Relaxed crystal structures

BaTa6O16 (Amm2), relaxed in HSE06:
{"group": "Amm2", "cell": {"a": 3.872, "b": 10.284, "c": 15.103}, "sites": [["Ba", "2a", 0, 0, -0.0001], ["Ta", "2b", 0.5, 0, 0.1942], ["Ta", "2b", 0.5, 0, 0.4074], ["Ta", "4e", 0.5, 0.1853, 0.5847], ["Ta", "4e", 0.5, 0.1859, 0.8333], ["O", "2a", 0, 0, 0.1849], ["O", "2a", 0, 0, 0.4031], ["O", "2b", 0.5, 0, 0.5428], ["O", "2b", 0.5, 0, 0.8775], ["O", "4d", 0, 0.1762, 0.8518], ["O", "4d", 0, 0.1908, 0.5814], ["O", "4e", 0.5, 0.1222, 0.2946], ["O", "4e", 0.5, 0.127, 0.0951], ["O", "4e", 0.5, 0.1515, 0.7113], ["O", "4e", 0.5, 0.1977, 0.4473]]}

Ta2O5 (Pmmn), relaxed in HSE06:
{"group": "Pmmn", "origin": 2, "cell": {"a": 3.834, "b": 12.982, "c": 3.872}, "sites": [["Ta", "4e", 0.25, 0.1041, 0.0328], ["O", "2a", 0.25, 0.25, 0.0066], ["O", "4e", 0.25, 0.1015, 0.5098], ["O", "4e", 0.25, 0.5645, 0.9967]]}

Ba3Ta4O12 (Im-3m), relaxed in HSE06:
{"group": "Im-3m", "cell": {"a": 8.071}, "sites": [["Ba", "6b", 0, 0.5, 0.5], ["Ta", "8c", 0.25, 0.25, 0.25], ["O", "24h", 0, 0.2538, 0.2538]]}

BaTa4O6 (P4/mmm), relaxed in HSE06:
{"group": "P4/mmm", "cell": {"a": 4.172, "c": 8.186}, "sites": [["Ba", "1a", 0, 0, 0], ["Ta", "2e", 0, 0.5, 0.5], ["Ta", "2h", 0.5, 0.5, 0.2558], ["O", "1b", 0, 0, 0.5], ["O", "1c", 0.5, 0.5, 0], ["O", "4i", 0, 0.5, 0.2413]]}

Ba3Ta5O15 (P4/mbm), relaxed in HSE06:
{"group": "P4/mbm", "cell": {"a": 12.627, "c": 3.97}, "sites": [["Ba", "2a", 0, 0, 0], ["Ba", "4g", 0.1685, 0.6685, 0], ["Ta", "2c", 0, 0.5, 0.5], ["Ta", "8j", 0.0766, 0.2129, 0.5], ["O", "2d", 0, 0.5, 0], ["O", "4h", 0.2812, 0.7812, 0.5], ["O", "8i", 0.0776, 0.2082, 0], ["O", "8j", 0.0065, 0.6564, 0.5], ["O", "8j", 0.0681, 0.8597, 0.5]]}

Ba3Ta2O7 (I4/mmm), relaxed in HSE06:
{"group": "I4/mmm", "cell": {"a": 4.079, "c": 21.566}, "sites": [["Ba", "2a", 0, 0, 0], ["Ba", "4e", 0, 0, 0.1859], ["Ta", "4e", 0, 0, 0.405], ["O", "2b", 0, 0, 0.5], ["O", "4e", 0, 0, 0.3102], ["O", "8g", 0, 0.5, 0.0949]]}

Ba(O2)2 (P-1), relaxed in HSE06:
{"group": "P-1", "cell": {"a": 4.381, "b": 6.243, "c": 6.702, "alpha": 83.67, "beta": 72.81, "gamma": 81.41}, "sites": [["Ba", "2i", 0.1968, 0.2495, 0.246], ["O", "2i", 0.2063, 0.6731, 0.0131], ["O", "2i", 0.2955, 0.8247, 0.0955], ["O", "2i", 0.3481, 0.5057, 0.5053], ["O", "2i", 0.3594, 0.9891, 0.5668]]}

BaO3 (Aea2), relaxed in HSE06:
{"group": "Aea2", "cell": {"a": 6.027, "b": 7.052, "c": 6.399}, "sites": [["Ba", "4a", 0, 0, 0], ["O", "4a", 0, 0, 0.48], ["O", "8b", 0.1023, 0.1384, 0.6105]]}

Ta2O5 (C2/c), relaxed in HSE06:
{"group": "C2/c", "cell": {"a": 12.813, "b": 4.873, "c": 5.539, "beta": 103.56}, "sites": [["Ta", "8f", 0.1407, 0.2474, 0.2676], ["O", "4e", 0, 0.1083, 0.25], ["O", "8f", 0.1115, 0.447, 0.9795], ["O", "8f", 0.2953, 0.4308, 0.3735]]}
